Relaxed structures: CaAuZn

In CaAuZn, every Ca atom was replaced by Y, Ba or La. Each began in the structure of CaAuZn, and the atoms and the lattice relaxed within its symmetry.

YAuZn (Pnma), relaxed in PBEsol:
{"group": "Pnma", "cell": {"a": 6.833, "b": 4.482, "c": 7.727}, "sites": [["Au", "4c", 0.222, 0.75, 0.5911], ["Y", "4c", 0.0065, 0.25, 0.7913], ["Zn", "4c", 0.1876, 0.25, 0.4211]]}

YAuZn (Pnma), relaxed in HSE06:
{"group": "Pnma", "cell": {"a": 6.918, "b": 4.563, "c": 7.834}, "sites": [["Au", "4c", 0.226, 0.75, 0.5901], ["Y", "4c", 0.0071, 0.25, 0.7871], ["Zn", "4c", 0.1939, 0.25, 0.4214]]}

BaAuZn (Cmcm), relaxed in PBEsol:
{"group": "Cmcm", "cell": {"a": 4.602, "b": 7.881, "c": 8.818}, "sites": [["Au", "4c", 0, 0.1678, 0.75], ["Ba", "4b", 0, 0.5, 0], ["Zn", "4c", 0, 0.1665, 0.25]]}

BaAuZn (Cmcm), relaxed in HSE06:
{"group": "Cmcm", "cell": {"a": 4.73, "b": 7.999, "c": 9.112}, "sites": [["Au", "4c", 0, 0.1693, 0.25], ["Ba", "4b", 0, 0.5, 0], ["Zn", "4c", 0, 0.1662, 0.75]]}

LaAuZn (Pnma), relaxed in PBEsol:
{"group": "Pnma", "cell": {"a": 7.154, "b": 4.602, "c": 7.967}, "sites": [["Au", "4c", 0.2181, 0.75, 0.5889], ["La", "4c", 0.008, 0.25, 0.7857], ["Zn", "4c", 0.1908, 0.25, 0.4195]]}

LaAuZn (Pnma), relaxed in HSE06:
{"group": "Pnma", "cell": {"a": 7.296, "b": 4.684, "c": 8.101}, "sites": [["Au", "4c", 0.2249, 0.75, 0.5872], ["La", "4c", 0.0084, 0.25, 0.7797], ["Zn", "4c", 0.2008, 0.25, 0.4191]]}

LaAuZn (Pnma), held on the lattice of CaAuZn, relaxed in r2SCAN:
{"group": "Pnma", "cell": {"a": 7.181, "b": 4.524, "c": 7.787}, "sites": [["Au", "4c", 0.2133, 0.75, 0.5901], ["La", "4c", 0.0077, 0.25, 0.7908], ["Zn", "4c", 0.1846, 0.25, 0.4198]]}

LaAuZn (Pnma), held on the lattice of CaAuZn, relaxed in PBEsol:
{"group": "Pnma", "cell": {"a": 7.091, "b": 4.498, "c": 7.739}, "sites": [["Au", "4c", 0.213, 0.75, 0.5907], ["La", "4c", 0.0079, 0.25, 0.7922], ["Zn", "4c", 0.1835, 0.25, 0.4196]]}

LaAuZn (Pnma), held on the lattice of CaAuZn, relaxed in HSE06:
{"group": "Pnma", "cell": {"a": 7.232, "b": 4.577, "c": 7.885}, "sites": [["Au", "4c", 0.2174, 0.75, 0.5898], ["La", "4c", 0.0101, 0.25, 0.7887], ["Zn", "4c", 0.1864, 0.25, 0.4204]]}
